Relaxed structures: I4/mmm In(001) on Immm V3B4(001)

4 cells of In(001) on 5 of V3B4(001), with [010] along [2-10]; the film is strained by +2.2% and +0.3% in the plane and −2.4% along its normal. The learned potential PET-MAD placed the film on the substrate, for up to three pairs of terminations. DFT then relaxed up to 6 Å on each side of the interface, with the rest of the substrate held and the rest of the film rigid, and the same atoms of each slab alone.

The interface (B40In20V30), relaxed in r2SCAN+rVV10:
90
Lattice="-5.9343 3.0219 0 -2.9671 -6.0437 0 0 0 35.84" pbc="T T F"
V -2.966 -4.535 6.585
V -5.933 -1.513 6.585
V -2.966 -1.513 6.585
V -5.933 1.509 6.585
V -2.966 1.509 6.585
B -7.416 -3.027 7.104
B -4.449 -3.027 7.104
B -7.416 -0.006 7.104
B -4.449 -0.006 7.104
B -1.482 -0.006 7.104
B -5.934 -3.023 8.071
B -2.967 -3.023 8.071
B -5.934 -0.001 8.071
B -2.967 -0.001 8.071
B 0 -0.001 8.071
V -4.451 -4.533 8.97
V -7.418 -1.512 8.97
V -4.451 -1.512 8.97
V -1.484 -1.512 8.97
V -4.451 1.51 8.97
B -5.935 -3.023 9.801
B -2.968 -3.023 9.801
B -5.935 -0.002 9.801
B -2.968 -0.001 9.801
B -0.001 -0.001 9.801
B -7.418 -3.022 10.734
B -4.451 -3.022 10.734
B -1.484 -3.022 10.734
B -4.451 0 10.734
B -1.484 0 10.734
V -2.967 -4.533 11.403
V -5.934 -1.511 11.403
V -2.967 -1.511 11.403
V -5.934 1.511 11.403
V -2.967 1.511 11.403
V -7.418 -3.022 13.043
V -4.451 -3.022 13.043
V -1.484 -3.022 13.043
V -4.451 0 13.043
V -1.484 0 13.043
B -2.967 -4.533 13.715
B -5.934 -1.511 13.714
B -2.968 -1.511 13.715
B -5.934 1.51 13.714
B -2.967 1.512 13.714
B -4.45 -4.533 14.648
B -1.484 -1.511 14.648
B -4.451 1.511 14.648
B -7.417 -1.512 14.651
B -4.452 -1.511 14.651
V -5.935 -3.023 15.509
V -2.967 -3.022 15.507
V -5.934 0 15.509
V -2.967 0 15.505
V -0.001 0 15.506
B -4.45 -4.536 16.388
B -7.415 -1.512 16.393
B -4.455 -1.51 16.393
B -1.485 -1.509 16.388
B -4.451 1.511 16.386
B -5.933 -4.532 17.271
B -2.967 -4.536 17.272
B -5.935 -1.511 17.302
B -2.969 -1.508 17.272
B -5.937 1.509 17.27
V -7.424 -3.03 17.958
V -4.444 -3.027 17.955
V -1.492 -3.017 17.955
V -4.446 0.008 17.958
V -1.484 0 17.968
In -5.931 -4.506 19.97
In -2.941 -4.537 19.973
In -5.935 -1.512 19.975
In -2.995 -1.509 19.972
In -5.94 1.482 19.968
In -1.493 -0.005 22.419
In -2.979 -3.027 22.645
In -4.465 1.497 22.659
In -5.207 -3.788 24.7
In -8.174 -2.278 24.7
In -3.724 -0.767 24.7
In -6.691 0.744 24.7
In -2.983 -3.04 27.001
In -5.95 -1.529 27.001
In -1.5 -0.018 27.001
In -4.467 1.493 27.001
In -5.209 -3.792 29.324
In -8.176 -2.281 29.324
In -3.725 -0.77 29.324
In -6.692 0.741 29.324

The strained slab of I4/mmm In(001) alone (In20), relaxed in r2SCAN+rVV10:
20
Lattice="-5.9343 3.0219 0 -2.9671 -6.0437 0 0 0 22.4" pbc="T T F"
In -5.227 -3.79 6.448
In -8.194 -2.279 6.448
In -3.744 -0.768 6.448
In -6.711 0.743 6.448
In -3.001 -3.033 8.803
In -5.968 -1.522 8.803
In -1.517 -0.011 8.803
In -4.485 1.5 8.803
In -5.225 -3.793 11.2
In -8.192 -2.282 11.2
In -3.741 -0.771 11.2
In -6.708 0.74 11.2
In -3.001 -3.044 13.5
In -5.968 -1.533 13.5
In -1.517 -0.022 13.5
In -4.484 1.489 13.5
In -5.226 -3.796 15.823
In -8.194 -2.285 15.823
In -3.743 -0.774 15.823
In -6.71 0.736 15.823
